Relaxed structures from a DFT study of In on Si's site at the extrinsic stacking fault on (111) in SiC (F-43m)

They can include metastable forms and reference structures, such as a clean host or a free molecule. Learned potentials proposed many of the starting structures, and made any amorphous part.

A guest at one site (C120InSi119, charge -1), relaxed in r2SCAN:
240
Lattice="9.2414 -5.3355 0 0 10.671 0 0 0 25.1666" pbc="T T T"
C 4.622 -2.668 1.877
C 7.702 -2.668 1.877
C 0.001 0 1.878
C 3.081 0 1.877
C 6.162 0 1.877
C 1.541 2.667 1.877
C 4.621 2.668 1.877
C 7.702 2.668 1.877
C 0.001 5.336 1.877
C 3.081 5.335 1.877
C 6.162 5.335 1.877
C 1.541 8.004 1.877
Si 6.162 -3.557 2.506
Si 1.541 -0.889 2.507
Si 4.621 -0.889 2.505
Si 7.702 -0.89 2.505
Si 0.001 1.778 2.507
Si 3.081 1.778 2.506
Si 6.162 1.779 2.505
Si 1.541 4.446 2.505
Si 4.622 4.446 2.505
Si 7.702 4.446 2.507
Si 0.001 7.114 2.506
Si 3.081 7.114 2.505
C 6.162 -3.557 4.389
C 1.541 -0.889 4.389
C 4.621 -0.889 4.386
C 7.702 -0.891 4.386
C 0.001 1.778 4.389
C 3.081 1.778 4.389
C 6.163 1.779 4.386
C 1.541 4.445 4.386
C 4.622 4.447 4.386
C 7.702 4.446 4.389
C 0.001 7.114 4.389
C 3.08 7.114 4.386
Si 7.703 -4.447 5.022
Si 3.081 -1.779 5.019
Si 6.16 -1.778 5.017
Si 1.54 0.889 5.022
Si 4.623 0.89 5.017
Si 7.702 0.887 5.017
Si 0.001 3.557 5.019
Si 3.083 3.558 5.017
Si 6.162 3.557 5.019
Si 1.541 6.223 5.017
Si 4.62 6.226 5.017
Si 0.001 8.893 5.022
C 7.702 -4.446 6.903
C 3.081 -1.778 6.899
C 6.157 -1.777 6.896
C 1.541 0.889 6.903
C 4.625 0.892 6.896
C 7.703 0.885 6.896
C 0.001 3.556 6.899
C 3.085 3.559 6.896
C 6.162 3.557 6.899
C 1.54 6.22 6.896
C 4.618 6.228 6.896
C 0.001 8.893 6.903
Si 4.619 -2.667 7.534
Si 7.696 -2.665 7.528
Si 0.001 0 7.55
Si 3.087 0.003 7.528
Si 6.162 0 7.531
Si 1.547 2.671 7.528
Si 4.623 2.669 7.534
Si 7.702 2.661 7.528
Si 0.001 5.333 7.534
Si 3.081 5.335 7.531
Si 6.156 5.339 7.528
Si 1.541 7.997 7.528
C 4.62 -2.667 9.417
C 7.69 -2.659 9.398
C 0.001 0 9.438
C 3.095 0.005 9.398
C 6.162 0 9.411
C 1.552 2.677 9.398
C 4.623 2.669 9.417
C 7.7 2.653 9.398
C 0.001 5.334 9.417
C 3.081 5.336 9.411
C 6.148 5.341 9.398
C 1.543 7.989 9.398
Si 6.163 -3.558 10.049
Si 1.572 -0.907 10.04
Si 0.001 1.815 10.04
Si 3.079 1.778 10.049
Si 7.67 4.428 10.04
Si 0.001 7.116 10.049
Si 4.627 -0.889 10.055
Si 7.699 -0.885 10.055
Si 6.159 1.774 10.055
Si 4.616 4.447 10.055
Si 1.544 4.451 10.055
Si 3.083 7.109 10.055
C 6.169 -3.562 11.942
C 1.735 -1.001 11.866
C 4.658 -0.897 11.948
C 7.69 -0.854 11.948
C 3.073 1.774 11.942
C 6.137 1.751 11.948
C 0.001 2.003 11.866
C 7.507 4.334 11.866
C 4.585 4.439 11.948
C 1.553 4.482 11.948
C 0.001 7.123 11.942
C 3.106 7.086 11.948
Si 4.631 -2.673 12.567
Si 7.702 -2.631 12.559
In 0.001 0 12.587
Si 3.112 -0.019 12.559
Si 6.161 0 12.574
Si 1.54 2.704 12.559
Si 4.612 2.663 12.567
Si 7.67 2.65 12.559
Si 0.001 5.346 12.567
Si 3.081 5.336 12.574
Si 6.13 5.317 12.559
Si 1.573 7.986 12.559
C 4.623 -2.668 14.463
C 7.703 -2.668 14.463
C 3.08 0 14.463
C 6.161 0 14.467
C 1.54 2.667 14.463
C 4.62 2.667 14.463
C 7.702 2.669 14.463
C 0 5.338 14.463
C 3.081 5.336 14.467
C 6.163 5.335 14.463
C 1.54 8.005 14.463
C 0 0 14.712
Si 7.697 -4.443 15.136
Si 3.079 -1.777 15.092
Si 6.164 -1.779 15.092
Si 1.545 0.892 15.136
Si 4.619 0.887 15.092
Si 7.701 0.892 15.092
Si 0 3.555 15.092
Si 3.078 3.556 15.092
Si 6.163 3.558 15.092
Si 1.541 6.228 15.092
Si 4.623 6.223 15.092
Si 0 8.887 15.136
C 7.68 -4.434 17.03
C 3.078 -1.777 16.996
C 6.159 -1.777 16.993
C 1.562 0.902 17.03
C 4.624 0.89 16.993
C 7.701 0.887 16.993
C 0 3.555 16.996
C 3.083 3.559 16.993
C 6.164 3.559 16.996
C 1.541 6.222 16.993
C 4.618 6.226 16.993
C 0 8.868 17.03
Si 4.62 -2.667 17.613
Si 7.697 -2.663 17.626
Si 0 0 17.61
Si 3.087 0.002 17.626
Si 6.161 0 17.612
Si 1.545 2.673 17.626
Si 4.623 2.669 17.613
Si 7.7 2.661 17.626
Si 0 5.334 17.613
Si 3.081 5.336 17.612
Si 6.155 5.338 17.626
Si 1.542 7.997 17.626
C 4.622 -2.668 19.507
C 7.701 -2.662 19.515
C 0 0 19.509
C 3.085 -0.002 19.515
C 6.161 0 19.506
C 1.541 2.673 19.515
C 4.62 2.667 19.507
C 7.697 2.665 19.515
C 0 5.337 19.507
C 3.081 5.336 19.506
C 6.157 5.333 19.515
C 1.545 8.001 19.515
Si 6.162 -3.557 20.132
Si 1.541 -0.889 20.132
Si 4.623 -0.891 20.133
Si 7.702 -0.886 20.133
Si 0 1.779 20.132
Si 3.081 1.778 20.132
Si 6.159 1.778 20.133
Si 1.54 4.449 20.133
Si 4.619 4.445 20.133
Si 7.701 4.446 20.132
Si 0 7.115 20.132
Si 3.083 7.113 20.133
C 6.161 -3.557 22.022
C 1.541 -0.889 22.022
C 4.623 -0.89 22.023
C 7.702 -0.887 22.023
C 0 1.779 22.022
C 3.081 1.779 22.022
C 6.16 1.778 22.023
C 1.54 4.448 22.023
C 4.619 4.445 22.023
C 7.701 4.446 22.022
C 0 7.114 22.022
C 3.083 7.113 22.023
Si 7.702 -4.446 22.645
Si 3.082 -1.779 22.645
Si 6.162 -1.779 22.646
Si 1.54 0.889 22.645
Si 4.621 0.889 22.646
Si 7.701 0.89 22.646
Si 0 3.558 22.645
Si 3.08 3.557 22.646
Si 6.161 3.557 22.645
Si 1.541 6.226 22.646
Si 4.622 6.224 22.646
Si 0 8.893 22.645
C 7.702 -4.446 24.533
C 3.081 -1.779 24.533
C 6.162 -1.779 24.533
C 1.541 0.889 24.533
C 4.621 0.889 24.533
C 7.702 0.89 24.533
C 0.001 3.557 24.533
C 3.08 3.557 24.533
C 6.161 3.557 24.533
C 1.541 6.225 24.533
C 4.622 6.224 24.533
C 0 8.893 24.533
Si 4.622 -2.668 25.159
Si 7.702 -2.668 25.159
Si 0.001 0 25.159
Si 3.081 0 25.159
Si 6.161 0 25.159
Si 1.54 2.667 25.159
Si 4.621 2.667 25.159
Si 7.702 2.668 25.159
Si 0.001 5.336 25.159
Si 3.081 5.335 25.159
Si 6.162 5.335 25.159
Si 1.541 8.004 25.159

A guest at one site (C120InSi119, charge -1), relaxed in r2SCAN:
240
Lattice="9.2414 -5.3355 0 0 10.671 0 0 0 25.1666" pbc="T T T"
C 4.622 -2.668 1.881
C 7.703 -2.668 1.882
C 0 0 1.883
C 3.081 0 1.883
C 6.162 0 1.881
C 1.541 2.668 1.883
C 4.62 2.667 1.882
C 7.701 2.667 1.881
C 0.001 5.336 1.881
C 3.081 5.336 1.881
C 6.161 5.335 1.881
C 1.541 8.004 1.882
Si 6.162 -3.557 2.508
Si 1.541 -0.889 2.509
Si 4.622 -0.89 2.508
Si 7.702 -0.89 2.508
Si 0.001 1.778 2.509
Si 3.081 1.778 2.509
Si 6.161 1.778 2.508
Si 1.541 4.447 2.508
Si 4.621 4.446 2.508
Si 7.701 4.446 2.508
Si 0.001 7.115 2.508
Si 3.081 7.115 2.508
C 6.162 -3.557 4.392
C 1.541 -0.889 4.394
C 4.622 -0.89 4.393
C 7.702 -0.89 4.392
C 0.001 1.778 4.394
C 3.081 1.778 4.394
C 6.161 1.778 4.392
C 1.541 4.447 4.393
C 4.621 4.446 4.392
C 7.701 4.446 4.393
C 0.001 7.115 4.392
C 3.081 7.115 4.392
Si 7.702 -4.446 5.022
Si 3.081 -1.778 5.022
Si 6.162 -1.779 5.021
Si 1.541 0.889 5.024
Si 4.621 0.889 5.022
Si 7.702 0.889 5.018
Si 0.001 3.557 5.022
Si 3.081 3.557 5.022
Si 6.161 3.557 5.021
Si 1.541 6.226 5.021
Si 4.621 6.225 5.018
Si 0 8.893 5.022
C 7.701 -4.447 6.905
C 3.081 -1.779 6.905
C 6.162 -1.779 6.903
C 1.541 0.889 6.906
C 4.621 0.889 6.905
C 7.702 0.889 6.897
C 0.001 3.557 6.905
C 3.081 3.557 6.905
C 6.16 3.556 6.903
C 1.541 6.226 6.903
C 4.621 6.225 6.897
C 0 8.893 6.905
Si 7.702 -2.668 7.536
Si 0 0 7.538
Si 3.081 0 7.538
Si 6.164 0 7.531
Si 9.24 0.002 7.531
Si 1.541 2.668 7.538
Si 4.621 2.667 7.536
Si 7.701 2.665 7.531
Si 3.082 5.338 7.531
Si 6.159 5.336 7.531
Si 1.541 8.004 7.536
Si 4.622 8.001 7.531
C 7.702 -2.668 9.416
C 3.083 -0.001 9.418
C 6.167 0 9.409
C 9.239 0.005 9.409
C 1.54 2.671 9.417
C 4.62 2.667 9.416
C 7.699 2.663 9.409
C 3.084 5.34 9.409
C 6.156 5.336 9.409
C 9.239 5.334 9.417
C 1.54 8.004 9.416
C 4.624 7.998 9.409
Si 4.632 -0.896 10.041
Si 7.69 4.44 10.041
Si 1.541 4.459 10.041
Si 1.54 -0.889 10.059
Si 7.705 -0.889 10.053
Si 0.001 1.778 10.059
Si 3.08 1.778 10.059
Si 6.159 1.776 10.053
Si 9.24 1.782 10.053
Si 4.618 4.446 10.053
Si 3.082 7.117 10.053
Si 6.163 7.111 10.053
C 1.541 -0.886 11.944
C 4.646 -0.904 11.91
C 7.71 -0.891 11.941
C 0.003 1.777 11.944
C 3.078 1.777 11.944
C 6.156 1.772 11.941
C 9.238 1.787 11.941
C 4.612 4.445 11.941
C 7.677 4.432 11.91
C 1.541 4.475 11.91
C 3.084 7.122 11.941
C 6.167 7.107 11.941
Si 4.632 -2.67 12.572
Si 7.709 -2.672 12.576
Si 3.112 -0.018 12.559
Si 6.169 -0.008 12.572
Si 1.541 2.704 12.559
Si 4.614 2.664 12.576
Si 7.691 2.665 12.572
Si 0.003 5.346 12.572
Si 3.078 5.346 12.572
Si 6.154 5.328 12.572
Si 9.21 5.317 12.559
Si 1.541 8.012 12.576
C 3.271 -0.11 14.38
C 1.541 2.888 14.38
C 9.051 5.226 14.38
C 7.712 -2.674 14.461
C 6.198 -0.012 14.458
C 9.234 0.038 14.458
C 7.673 2.642 14.458
C 4.61 2.661 14.461
C 6.125 5.324 14.458
C 3.089 5.373 14.458
C 1.541 8.016 14.461
C 4.65 7.977 14.458
Si 3.118 -1.793 15.079
Si 6.174 -1.786 15.088
In 1.541 0.889 15.1
Si 4.652 0.864 15.079
Si 7.702 0.889 15.089
Si 6.148 3.549 15.088
Si 9.205 3.543 15.079
Si 0.006 3.596 15.079
Si 3.075 3.596 15.079
Si 1.541 6.24 15.088
Si 4.621 6.225 15.089
Si 7.671 6.2 15.079
C 3.085 -1.775 16.987
C 6.165 -1.78 16.988
C 4.62 0.884 16.987
C 7.702 0.889 16.99
C 0.006 3.559 16.987
C 3.075 3.559 16.987
C 6.158 3.555 16.988
C 9.238 3.561 16.987
C 1.541 6.228 16.988
C 4.621 6.225 16.99
C 7.703 6.219 16.987
C 1.541 0.889 17.229
Si 4.622 -2.666 17.61
Si 7.708 -2.671 17.603
Si 6.16 -0.001 17.61
Si 4.615 2.664 17.603
Si 7.701 2.67 17.61
Si 0.002 5.335 17.61
Si 3.079 5.335 17.61
Si 6.163 5.334 17.61
Si 1.541 8.01 17.603
Si 3.084 -0.002 17.657
Si 1.541 2.671 17.657
Si 9.239 5.334 17.656
C 4.625 -2.668 19.506
C 7.705 -2.67 19.502
C 3.101 -0.011 19.545
C 6.164 -0.003 19.506
C 1.541 2.691 19.545
C 4.618 2.666 19.502
C 7.698 2.667 19.506
C 0.002 5.339 19.506
C 3.079 5.339 19.507
C 6.159 5.332 19.506
C 9.222 5.324 19.545
C 1.541 8.007 19.502
Si 6.164 -3.559 20.126
Si 1.541 -0.889 20.14
Si 4.631 -0.895 20.146
Si 7.705 -0.89 20.126
Si 0.001 1.778 20.14
Si 3.081 1.778 20.14
Si 6.159 1.776 20.126
Si 4.618 4.445 20.126
Si 7.692 4.441 20.146
Si 1.541 4.457 20.146
Si 0 7.117 20.126
Si 3.082 7.117 20.126
C 6.163 -3.558 22.021
C 4.629 -0.894 22.034
C 7.704 -0.89 22.021
C -0.001 1.779 22.031
C 3.082 1.779 22.031
C 6.16 1.777 22.021
C 4.619 4.445 22.021
C 7.694 4.442 22.034
C 1.541 4.455 22.034
C 0 7.116 22.021
C 3.081 7.116 22.021
C 1.541 9.78 22.031
Si 3.083 -1.779 22.649
Si 6.166 -1.781 22.649
Si 1.541 0.889 22.649
Si 4.622 0.887 22.649
Si 7.702 0.889 22.643
Si 0.002 3.559 22.649
Si 3.08 3.559 22.649
Si 6.157 3.554 22.649
Si 9.24 3.557 22.649
Si 1.541 6.23 22.649
Si 4.621 6.225 22.643
Si 7.701 6.223 22.649
C 7.701 -4.447 24.538
C 3.082 -1.779 24.538
C 6.165 -1.78 24.538
C 1.541 0.889 24.539
C 4.622 0.889 24.538
C 7.702 0.889 24.534
C 0.001 3.558 24.538
C 3.081 3.558 24.538
C 6.158 3.555 24.538
C 1.541 6.228 24.538
C 4.621 6.225 24.534
C 0 8.892 24.538
Si 4.623 -2.668 25.161
Si 7.703 -2.669 25.163
Si 0 0 25.162
Si 3.081 0 25.162
Si 6.163 -0.001 25.161
Si 1.541 2.668 25.162
Si 4.62 2.667 25.163
Si 7.701 2.667 25.16
Si 0.001 5.337 25.161
Si 3.081 5.337 25.161
Si 6.161 5.335 25.161
Si 1.541 8.005 25.163

A guest at one site (C120InSi119, charge -1), relaxed in r2SCAN:
240
Lattice="9.2414 -5.3355 0 0 10.671 0 0 0 25.1666" pbc="T T T"
C 7.701 -2.668 1.875
C 0.002 0.001 1.87
C 3.08 0 1.874
C 6.159 0.001 1.87
C 1.541 2.667 1.874
C 4.62 2.667 1.874
C 7.702 2.667 1.875
C -0.001 5.335 1.875
C 3.08 5.332 1.87
C 6.161 5.335 1.875
C 1.54 8.002 1.875
C 4.621 8.002 1.875
Si 6.161 -3.558 2.508
Si 1.541 -0.889 2.505
Si 4.62 -0.889 2.505
Si 7.697 -0.888 2.502
Si 0.001 1.778 2.505
Si 3.08 1.778 2.507
Si 6.16 1.778 2.505
Si 1.541 4.445 2.505
Si 4.62 4.445 2.505
Si 7.705 4.448 2.502
Si 0 7.113 2.508
Si 3.08 7.109 2.502
C 6.161 -3.558 4.39
C 1.542 -0.89 4.385
C 4.619 -0.89 4.385
C 7.692 -0.885 4.379
C 0.001 1.78 4.385
C 3.08 1.778 4.388
C 6.16 1.78 4.385
C 1.539 4.444 4.385
C 4.622 4.444 4.385
C 7.71 4.451 4.379
C 0 7.113 4.39
C 3.08 7.103 4.379
Si 7.705 -4.444 5.021
Si 6.157 -1.777 5.021
Si 9.23 -1.773 5.007
Si 1.541 0.889 5.024
Si 4.62 0.889 5.024
Si 7.697 0.891 5.021
Si 3.08 3.555 5.024
Si 6.172 3.563 5.007
Si 1.54 6.219 5.021
Si 4.621 6.219 5.021
Si 0.004 8.894 5.021
Si 3.08 8.879 5.007
C 7.707 -4.441 6.903
C 6.153 -1.777 6.903
C 9.218 -1.765 6.871
C 1.543 0.89 6.905
C 4.618 0.89 6.905
C 7.695 0.895 6.903
C 3.081 3.554 6.905
C 6.185 3.57 6.871
C 1.538 6.216 6.903
C 4.623 6.216 6.903
C 0.008 8.894 6.903
C 3.081 8.865 6.871
Si 7.694 -2.661 7.534
Si 0.008 0.004 7.54
Si 3.081 -0.037 7.52
Si 6.154 0.004 7.54
Si 9.231 0.002 7.534
Si 1.509 2.685 7.52
Si 4.652 2.685 7.52
Si 7.708 2.675 7.534
Si 3.081 5.326 7.54
Si 6.171 5.337 7.534
Si 1.543 7.993 7.534
Si 4.618 7.993 7.534
C 3.081 -0.221 9.342
C 1.349 2.778 9.342
C 4.812 2.778 9.342
C 7.664 -2.657 9.421
C 0.011 0.006 9.425
C 6.15 0.006 9.425
C 9.213 0.025 9.421
C 7.738 2.679 9.421
C 3.081 5.322 9.425
C 6.19 5.361 9.421
C 1.532 7.965 9.421
C 4.629 7.965 9.421
Si 9.21 -3.533 10.042
Si 4.615 -0.929 10.042
Si 6.192 1.803 10.042
Si 1.503 4.46 10.042
Si 4.658 4.46 10.042
Si 1.546 9.742 10.042
Si 6.161 -3.558 10.052
Si 7.688 -0.882 10.051
In 3.081 1.778 10.059
Si 7.714 4.453 10.051
Si 0 7.114 10.052
Si 3.081 7.098 10.051
C 6.161 -3.558 11.954
C 1.546 -0.891 11.95
C 4.615 -0.891 11.95
C 7.698 -0.888 11.951
C 0.002 1.783 11.95
C 6.16 1.783 11.95
C 1.536 4.442 11.95
C 4.625 4.442 11.95
C 7.704 4.448 11.951
C 0 7.113 11.954
C 3.081 7.11 11.951
C 3.081 1.778 12.189
Si 7.702 -2.667 12.573
Si 0.006 0.003 12.566
Si 3.081 -0.004 12.618
Si 6.155 0.003 12.566
Si 1.538 2.669 12.618
Si 4.624 2.669 12.618
Si 7.7 2.669 12.573
Si -0.001 5.333 12.573
Si 3.081 5.328 12.566
Si 6.162 5.333 12.573
Si 1.542 8.003 12.573
Si 4.619 8.003 12.573
C 7.699 -2.665 14.468
C 0.003 0.001 14.465
C 3.081 -0.023 14.506
C 6.158 0.001 14.465
C 9.238 0 14.468
C 1.521 2.678 14.506
C 4.64 2.678 14.506
C 7.704 2.67 14.468
C 3.081 5.332 14.465
C 6.165 5.335 14.468
C 1.542 7.999 14.468
C 4.619 7.999 14.468
Si 7.703 -4.444 15.093
Si 6.158 -1.779 15.093
Si 9.232 -1.774 15.112
Si 1.54 0.889 15.106
Si 4.621 0.889 15.106
Si 7.699 0.891 15.093
Si 3.081 3.556 15.106
Si 6.17 3.562 15.112
Si 1.539 6.221 15.093
Si 4.622 6.221 15.093
Si 0.003 8.892 15.093
Si 3.081 8.881 15.112
C 7.703 -4.445 16.993
C 6.159 -1.779 16.993
C 9.234 -1.775 17.005
C 1.539 0.888 17.002
C 4.622 0.888 17.002
C 7.7 0.89 16.993
C 3.081 3.557 17.002
C 6.168 3.561 17.005
C 1.539 6.222 16.993
C 4.622 6.222 16.993
C 0.002 8.892 16.993
C 3.081 8.883 17.005
Si 7.698 -2.667 17.618
Si 0 -0.001 17.616
Si 3.081 -0.004 17.617
Si 6.161 -0.001 17.616
Si 9.239 0.001 17.618
Si 1.538 2.668 17.617
Si 4.623 2.668 17.617
Si 7.704 2.668 17.618
Si 3.081 5.335 17.616
Si 6.163 5.337 17.618
Si 1.54 7.999 17.618
Si 4.621 7.999 17.618
C 7.7 -2.669 19.507
C 3.08 -0.002 19.507
C 6.162 -0.001 19.506
C 1.539 2.667 19.507
C 4.621 2.667 19.507
C 7.703 2.667 19.507
C 0 5.336 19.507
C 3.08 5.336 19.506
C 6.161 5.336 19.507
C 1.539 8.001 19.507
C 4.622 8.001 19.507
C -0.001 10.67 19.506
Si 6.161 -3.558 20.133
Si 4.621 -0.89 20.13
Si 7.701 -0.89 20.131
Si -0.001 1.778 20.13
Si 3.08 1.778 20.13
Si 6.162 1.778 20.13
Si 1.54 4.446 20.13
Si 4.621 4.446 20.13
Si 7.701 4.445 20.131
Si 0 7.113 20.133
Si 3.08 7.113 20.131
Si 1.54 9.781 20.13
C 6.161 -3.558 22.019
C 4.621 -0.89 22.018
C 7.701 -0.89 22.018
C 0 1.778 22.018
C 3.08 1.778 22.017
C 6.161 1.778 22.018
C 1.54 4.446 22.018
C 4.621 4.446 22.018
C 7.701 4.445 22.018
C 0 7.113 22.019
C 3.08 7.113 22.018
C 1.54 9.781 22.018
Si 7.701 -4.447 22.645
Si 3.08 -1.779 22.645
Si 6.161 -1.779 22.645
Si 1.54 0.889 22.643
Si 4.62 0.889 22.643
Si 7.701 0.888 22.645
Si 0 3.556 22.645
Si 3.08 3.556 22.643
Si 6.161 3.556 22.645
Si 1.54 6.224 22.645
Si 4.621 6.224 22.645
Si 0 8.892 22.645
C 7.701 -4.447 24.53
C 3.08 -1.779 24.53
C 6.161 -1.779 24.53
C 1.541 0.889 24.528
C 4.62 0.889 24.528
C 7.701 0.889 24.53
C 0 3.556 24.53
C 3.08 3.556 24.528
C 6.161 3.556 24.53
C 1.54 6.224 24.53
C 4.621 6.224 24.53
C 0 8.892 24.53
Si 4.621 -2.669 25.159
Si 7.701 -2.669 25.159
Si 0.001 0 25.157
Si 3.08 0 25.158
Si 6.16 0 25.157
Si 1.54 2.667 25.158
Si 4.62 2.667 25.158
Si 7.701 2.667 25.159
Si 0 5.335 25.159
Si 3.08 5.333 25.157
Si 6.161 5.335 25.159
Si 1.54 8.002 25.159

A guest at one site (C120InSi119, charge -1), relaxed in r2SCAN:
240
Lattice="9.2414 -5.3355 0 0 10.671 0 0 0 25.1666" pbc="T T T"
Si 4.625 -2.67 -0.001
Si 7.702 -2.666 -0.002
Si 0 0 -0.002
Si 3.081 -0.002 -0.002
Si 1.539 2.67 -0.002
Si 4.616 2.665 -0.001
Si 7.699 2.668 -0.002
Si 0 5.341 -0.001
Si 6.159 5.334 -0.002
Si 1.542 8.003 -0.002
C 4.623 -2.67 1.887
C 7.701 -2.667 1.887
C 0 0 1.887
C 3.081 -0.001 1.887
C 6.16 0 1.883
C 1.54 2.669 1.887
C 4.617 2.666 1.887
C 7.7 2.667 1.887
C 0 5.339 1.887
C 3.08 5.336 1.883
C 6.16 5.335 1.887
C 1.541 8.003 1.887
Si 6.162 -3.558 2.512
Si 1.54 -0.889 2.511
Si 4.621 -0.89 2.509
Si 7.701 -0.888 2.509
Si 0 1.779 2.511
Si 3.079 1.778 2.512
Si 6.159 1.778 2.509
Si 1.54 4.447 2.509
Si 4.619 4.445 2.509
Si 7.7 4.446 2.511
Si 0 7.116 2.512
Si 3.081 7.114 2.509
C 6.161 -3.558 4.398
C 1.54 -0.889 4.397
C 4.621 -0.89 4.396
C 7.701 -0.889 4.396
C 0 1.779 4.397
C 3.079 1.778 4.398
C 6.16 1.778 4.396
C 1.54 4.447 4.396
C 4.62 4.446 4.396
C 7.701 4.446 4.397
C 0 7.115 4.398
C 3.081 7.114 4.396
Si 7.701 -4.447 5.024
Si 3.08 -1.779 5.023
Si 6.161 -1.779 5.023
Si 1.539 0.889 5.024
Si 4.62 0.889 5.023
Si 7.701 0.89 5.023
Si 0 3.557 5.023
Si 3.079 3.557 5.023
Si 6.16 3.557 5.023
Si 1.54 6.225 5.023
Si 4.621 6.224 5.023
Si 0 8.893 5.024
C 7.701 -4.447 6.909
C 3.08 -1.779 6.907
C 6.161 -1.779 6.907
C 1.54 0.889 6.909
C 4.62 0.889 6.907
C 7.701 0.89 6.907
C 0 3.557 6.907
C 3.079 3.557 6.907
C 6.16 3.557 6.907
C 1.54 6.225 6.907
C 4.621 6.224 6.907
C 0 8.893 6.909
Si 4.621 -2.668 7.534
Si 7.701 -2.668 7.537
Si 0 0 7.538
Si 3.08 -0.001 7.537
Si 6.161 0 7.534
Si 1.539 2.668 7.537
Si 4.62 2.667 7.534
Si 7.701 2.668 7.537
Si 0 5.336 7.534
Si 3.08 5.335 7.534
Si 6.161 5.335 7.537
Si 1.54 8.003 7.537
C 4.621 -2.669 9.415
C 7.702 -2.668 9.418
C 0 0 9.419
C 3.08 -0.001 9.418
C 6.161 0 9.414
C 1.54 2.668 9.418
C 4.62 2.667 9.415
C 7.7 2.668 9.418
C 0 5.336 9.415
C 3.08 5.335 9.414
C 6.161 5.335 9.418
C 1.541 8.003 9.418
Si 6.161 -3.557 10.053
Si 1.539 -0.889 10.056
Si 4.622 -0.891 10.051
Si 7.701 -0.887 10.051
Si 0 1.777 10.056
Si 3.08 1.778 10.053
Si 6.159 1.777 10.051
Si 1.54 4.448 10.051
Si 4.619 4.444 10.051
Si 7.702 4.446 10.056
Si 0 7.114 10.053
Si 3.082 7.113 10.051
C 6.162 -3.558 11.938
C 1.54 -0.89 11.943
C 4.625 -0.893 11.935
C 7.702 -0.885 11.935
C 0 1.778 11.943
C 3.08 1.778 11.938
C 6.156 1.776 11.935
C 4.617 4.443 11.935
C 7.701 4.446 11.943
C 1.539 4.451 11.935
C 0 7.114 11.938
C 3.085 7.112 11.935
Si 4.623 -2.67 12.572
Si 7.701 -2.662 12.566
Si 0 0 12.588
Si 3.086 -0.004 12.566
Si 6.161 0 12.569
Si 1.54 2.674 12.566
Si 4.618 2.666 12.572
Si 7.695 2.664 12.566
Si 0 5.338 12.572
Si 3.081 5.335 12.569
Si 6.155 5.332 12.566
Si 1.546 8 12.566
C 7.699 -2.654 14.435
C 3.094 -0.006 14.435
C 6.161 0 14.448
C 1.542 2.682 14.435
C 7.69 2.658 14.435
C 3.081 5.335 14.448
C 6.147 5.33 14.435
C 1.552 7.994 14.435
C 4.622 -2.669 14.454
C 0 0 14.475
C 4.619 2.667 14.454
C 0 5.337 14.454
Si 7.67 -4.428 15.077
Si 3.079 -1.778 15.086
Si 6.159 -1.774 15.093
Si 1.572 0.907 15.077
Si 4.626 0.888 15.093
Si 7.698 0.885 15.093
Si 0 3.554 15.086
Si 3.083 3.562 15.093
Si 6.163 3.558 15.086
Si 1.544 6.22 15.093
Si 4.615 6.224 15.093
Si 0 8.856 15.077
C 7.507 -4.334 16.903
C 1.735 1.001 16.903
C 0 8.668 16.903
C 3.073 -1.774 16.979
C 6.136 -1.751 16.985
C 4.657 0.896 16.985
C 7.689 0.854 16.985
C 0 3.548 16.979
C 3.105 3.585 16.985
C 6.169 3.561 16.979
C 1.552 6.189 16.985
C 4.584 6.232 16.985
Si 4.611 -2.663 17.604
Si 7.67 -2.65 17.597
In 0 0 17.627
Si 3.111 0.018 17.597
Si 6.161 0 17.612
Si 7.702 2.631 17.597
Si 1.572 2.685 17.597
Si 4.63 2.673 17.604
Si 0 5.325 17.604
Si 3.081 5.335 17.613
Si 6.13 5.354 17.597
Si 1.54 7.967 17.597
C 4.619 -2.667 19.5
C 7.702 -2.669 19.501
C 3.079 -0.001 19.501
C 6.161 0 19.507
C 1.539 2.667 19.501
C 4.622 2.668 19.5
C 7.701 2.669 19.501
C 0 5.334 19.5
C 3.08 5.335 19.507
C 6.162 5.335 19.501
C 1.54 8.005 19.501
C 0 0 19.751
Si 6.163 -3.558 20.122
Si 4.618 -0.889 20.126
Si 7.702 -0.892 20.126
Si 3.078 1.777 20.123
Si 6.163 1.78 20.126
Si 1.539 4.444 20.126
Si 4.623 4.447 20.126
Si 0 7.116 20.123
Si 3.079 7.116 20.126
Si 1.544 -0.891 20.171
Si 0 1.783 20.171
Si 7.698 4.444 20.171
C 6.162 -3.558 22.02
C 4.622 -0.892 22.023
C 7.702 -0.886 22.023
C 3.079 1.778 22.02
C 6.157 1.778 22.023
C 1.539 4.449 22.023
C 4.619 4.444 22.023
C 0 7.116 22.02
C 3.084 7.114 22.023
C 1.561 -0.901 22.061
C 0 1.802 22.061
C 7.68 4.434 22.061
Si 6.163 -1.779 22.643
Si 4.619 0.887 22.643
Si 7.7 0.892 22.643
Si 3.078 3.556 22.643
Si 1.541 6.227 22.643
Si 4.622 6.223 22.643
Si 7.701 -4.446 22.654
Si 3.09 -1.784 22.662
Si 1.54 0.889 22.654
Si 0 3.568 22.662
Si 6.151 3.552 22.662
Si 0 8.892 22.655
C 7.699 -4.445 24.546
C 6.162 -1.779 24.537
C 1.541 0.89 24.546
C 4.619 0.888 24.537
C 7.7 0.891 24.537
C 3.078 3.556 24.537
C 1.54 6.227 24.537
C 4.622 6.224 24.537
C 0 8.891 24.546
C 3.088 -1.783 24.551
C 0 3.566 24.551
C 6.153 3.552 24.551
Si 6.161 0 25.159
Si 3.08 5.336 25.159
